Relaxed surfaces of Sc5Ru4Ba (P4/nmm)

Miller indices refer to the conventional cell with roughly a = 4.5 Å, c = 21.7 Å. A slab's termination, or an adsorbate's site, needn't be the most stable one. Unless it was free, the lattice is the bulk crystal's, which may come from another functional.

A (001) slab (2 Ba, 8 Ru and 10 Sc atoms, net moment 0.2 μB), relaxed in r2SCAN:
20
Lattice="4.5323 0 0 0 4.5323 0 0 0 35.1201" pbc="T T F"
Ba 1.133 1.133 7.995
Sc 3.399 1.133 11.293
Sc 1.133 3.399 11.293
Ru 1.133 1.133 12.688
Ru 3.399 3.399 12.714
Sc 3.399 1.133 14.396
Sc 1.133 3.399 14.396
Ru 1.133 1.133 15.957
Ru 3.399 3.399 15.961
Sc 3.399 1.133 17.56
Sc 1.133 3.399 17.56
Ru 1.133 1.133 19.159
Ru 3.399 3.399 19.163
Sc 3.399 1.133 20.724
Sc 1.133 3.399 20.724
Ru 1.133 1.133 22.406
Ru 3.399 3.399 22.432
Sc 3.399 1.133 23.827
Sc 1.133 3.399 23.827
Ba 3.399 3.399 27.125

A (001) slab with Ba2 beyond the crystal's formula (6 Ba, 16 Ru and 20 Sc atoms, net moment 1.2 μB), relaxed in r2SCAN:
42
Lattice="4.5323 0 0 0 9.0646 0 0 0 41.999" pbc="T T F"
Ba 3.399 0.752 8.181
Ba 1.133 3.366 11.305
Ba 1.133 7.946 11.414
Sc 1.133 1.137 14.742
Sc 3.399 3.398 14.727
Sc 1.133 5.66 14.728
Sc 3.399 7.932 14.738
Ru 1.133 3.399 16.131
Ru 1.133 7.93 16.131
Ru 3.399 1.133 16.157
Ru 3.399 5.663 16.15
Sc 1.133 1.133 17.84
Sc 3.399 3.399 17.836
Sc 1.133 5.664 17.834
Sc 3.399 7.93 17.839
Ru 3.399 1.133 19.4
Ru 1.133 3.4 19.397
Ru 3.399 5.664 19.399
Ru 1.133 7.931 19.397
Sc 1.133 1.133 21
Sc 3.399 3.399 21
Sc 1.133 5.666 20.999
Sc 3.399 7.931 20.999
Ru 3.399 1.134 22.602
Ru 1.133 3.4 22.6
Ru 3.399 5.665 22.602
Ru 1.133 7.931 22.599
Sc 1.133 1.135 24.16
Sc 3.399 3.4 24.165
Sc 1.133 5.665 24.163
Sc 3.399 7.932 24.16
Ru 1.133 3.401 25.849
Ru 1.133 7.931 25.842
Ru 3.399 1.135 25.868
Ru 3.399 5.666 25.868
Sc 1.133 1.133 27.261
Sc 3.399 3.405 27.271
Sc 1.133 5.667 27.272
Sc 3.399 7.928 27.257
Ba 3.399 1.118 30.585
Ba 3.399 5.699 30.694
Ba 1.133 8.312 33.818
